Relaxed structures: Fm-3m LiBr(110) on Pbam Ca2SnO4(101)

3 cells of LiBr(110) on 1 of Ca2SnO4(101), with [1-1-2] along [10-1]; the film is strained by +2.7% and −0.8% in the plane and −0.3% along its normal. The learned potential PET-MAD placed the film on the substrate, for up to three pairs of terminations. DFT then relaxed up to 6 Å on each side of the interface, with the rest of the substrate held and the rest of the film rigid, and the same atoms of each slab alone.

The interface (30 Br, 26 Ca, 30 Li, 52 O and 13 Sn atoms), relaxed in r2SCAN+rVV10:
151
Lattice="6.612 0 0 0 9.6804 0 0 0 50.4" pbc="T T F"
O 5.605 3.101 6.702
O 1.818 4.417 6.701
Ca 2.651 6.386 6.924
Ca 3.397 2.906 7.155
Sn 6.514 4.737 7.256
O 0.427 6.706 7.363
O 4.245 0.355 7.865
O 4.538 5.499 7.855
O 1.658 1.763 8.144
Ca 5.302 7.932 8.264
Ca 6 1.692 8.503
Sn 2.438 0.045 8.716
O 2.933 7.764 8.769
O 0.106 4.415 9.293
O 0.433 9.137 9.292
O 4.084 3.009 9.46
Ca 1.092 6.633 9.726
Sn 4.742 4.872 9.893
Ca 1.826 3.113 10.088
O 5.438 6.75 10.298
O 2.655 0.42 10.718
O 2.827 5.352 10.69
O 0.004 1.847 10.896
Ca 3.619 7.895 11.149
Sn 0.641 9.668 11.347
Ca 4.364 1.798 11.487
O 1.336 7.797 11.729
O 5.097 4.365 11.964
O 5.326 9.205 12.094
O 2.471 2.97 12.351
Ca 6.111 6.599 12.54
Sn 3.155 4.84 12.739
Ca 0.199 3.082 12.938
O 3.838 6.711 13.128
O 0.983 0.475 13.384
O 1.212 5.316 13.514
O 4.97 1.871 13.771
Ca 1.997 7.922 13.961
Sn 5.653 0 14.16
Ca 2.697 1.759 14.359
O 6.336 7.81 14.548
O 3.482 4.365 14.805
O 3.711 9.205 14.935
O 0.856 2.97 15.191
Ca 4.495 6.599 15.381
Sn 1.54 4.84 15.58
Ca 5.196 3.082 15.779
O 2.223 6.711 15.968
O 5.98 0.475 16.225
O 6.209 5.316 16.355
O 3.355 1.871 16.612
Ca 0.382 7.922 16.801
Sn 4.038 0 17
Ca 1.082 1.759 17.199
O 4.721 7.81 17.389
O 1.867 4.365 17.645
O 2.096 9.205 17.776
O 5.853 2.97 18.032
Ca 2.88 6.599 18.222
Sn 6.536 4.84 18.421
Ca 3.58 3.082 18.62
O 0.608 6.711 18.809
O 4.365 0.475 19.066
O 4.603 5.296 19.163
O 1.734 1.885 19.443
Ca 5.357 7.93 19.645
Sn 2.42 0.019 19.818
Ca 6.057 1.776 20.062
O 3.077 7.839 20.236
O 0.263 4.341 20.473
O 0.447 9.263 20.533
O 4.26 2.933 20.908
Ca 1.247 6.58 21.068
Sn 4.956 4.821 21.205
Ca 1.979 3.035 21.455
O 5.579 6.708 21.618
O 3.022 5.333 21.828
O 2.661 0.519 21.893
O 0.127 1.921 22.476
Ca 3.692 8.035 22.494
Sn 0.679 9.656 22.564
Ca 4.386 1.693 23.048
O 1.423 7.872 23.059
O 5.438 9.233 23.238
O 5.216 4.42 23.302
O 2.65 3.029 23.674
Sn 3.245 4.913 23.824
Ca 6.133 6.691 23.841
Ca 0.479 3.334 24.349
O 1.348 5.384 24.264
O 3.862 6.704 24.559
Li 2.002 7.181 24.762
Br 1.749 0.313 25.571
Br 4.806 2.814 26.236
Li 4.258 7.186 26.327
Br 6.577 6.513 26.751
Li 6.601 1.213 27.029
Li 3.382 1.58 28.257
Li 5.562 4.628 28.31
Br 1.165 2.974 28.38
Br 3.235 6.228 28.413
Br 5.294 9.451 28.454
Li 1.014 7.705 28.675
Li 6.551 1.392 30.328
Br 4.388 3.014 30.268
Li 2.173 4.587 30.275
Li 4.295 7.779 30.293
Br 2.089 9.445 30.257
Br 6.54 6.172 30.404
Li 3.236 1.367 32.234
Br 1.032 2.981 32.234
Li 5.44 4.594 32.234
Br 3.236 6.207 32.234
Li 1.032 7.821 32.234
Br 5.44 9.434 32.234
Li 6.542 1.367 34.153
Br 4.338 2.981 34.153
Li 2.134 4.594 34.153
Br 6.542 6.207 34.153
Li 4.338 7.821 34.153
Br 2.134 9.434 34.153
Li 3.236 1.367 36.072
Br 1.032 2.981 36.072
Li 5.44 4.594 36.072
Br 3.236 6.207 36.072
Li 1.032 7.821 36.072
Br 5.44 9.434 36.072
Li 6.542 1.367 37.99
Br 4.338 2.981 37.99
Li 2.134 4.594 37.99
Br 6.542 6.207 37.99
Li 4.338 7.821 37.99
Br 2.134 9.434 37.99
Li 3.236 1.376 39.799
Li 5.44 4.603 39.799
Li 1.032 7.83 39.799
Br 1.034 2.978 39.885
Br 3.238 6.204 39.885
Br 5.442 9.431 39.885
Br 4.344 2.988 41.775
Br 6.548 6.214 41.775
Br 2.14 9.441 41.775
Li 6.552 1.385 42.008
Li 2.144 4.612 42.008
Li 4.348 7.838 42.008
Li 3.235 1.381 43.372
Li 5.439 4.608 43.372
Li 1.031 7.834 43.372
Br 1.038 2.994 43.753
Br 3.242 6.22 43.753
Br 5.446 9.447 43.753

The strained slab of Fm-3m LiBr(110) alone (30 Br and 30 Li atoms), relaxed in r2SCAN+rVV10:
60
Lattice="6.612 0 0 0 9.6804 0 0 0 30.72" pbc="T T F"
Br 4.336 3 6.721
Br 6.54 6.227 6.721
Br 2.132 9.454 6.721
Li 6.535 1.391 7.098
Li 2.127 4.618 7.098
Li 4.331 7.845 7.098
Li 3.227 1.395 8.469
Li 5.431 4.622 8.469
Li 1.023 7.848 8.469
Br 1.024 3.003 8.7
Br 3.228 6.23 8.7
Br 5.432 9.457 8.7
Br 4.328 3 10.584
Br 6.532 6.227 10.584
Br 2.124 9.454 10.584
Li 6.533 1.393 10.665
Li 2.125 4.62 10.665
Li 4.329 7.847 10.665
Li 3.227 1.386 12.481
Br 1.023 3 12.481
Li 5.431 4.613 12.481
Br 3.227 6.227 12.481
Li 1.023 7.84 12.481
Br 5.431 9.453 12.481
Li 6.533 1.386 14.399
Br 4.329 3 14.399
Li 2.125 4.613 14.399
Br 6.533 6.227 14.399
Li 4.329 7.84 14.399
Br 2.125 9.453 14.399
Li 3.227 1.386 16.318
Br 1.023 3 16.318
Li 5.431 4.613 16.318
Br 3.227 6.227 16.318
Li 1.023 7.84 16.318
Br 5.431 9.453 16.318
Li 6.533 1.386 18.236
Br 4.329 3 18.236
Li 2.125 4.613 18.236
Br 6.533 6.227 18.236
Li 4.329 7.84 18.236
Br 2.125 9.453 18.236
Li 3.227 1.395 20.045
Li 5.431 4.622 20.045
Li 1.023 7.849 20.045
Br 1.025 2.997 20.131
Br 3.229 6.223 20.131
Br 5.433 9.45 20.131
Br 4.336 3.007 22.021
Br 6.54 6.233 22.021
Br 2.132 9.46 22.021
Li 6.543 1.404 22.254
Li 2.135 4.631 22.254
Li 4.339 7.857 22.254
Li 3.227 1.4 23.619
Li 5.431 4.627 23.619
Li 1.023 7.853 23.619
Br 1.03 3.013 23.999
Br 3.234 6.239 23.999
Br 5.438 9.466 23.999
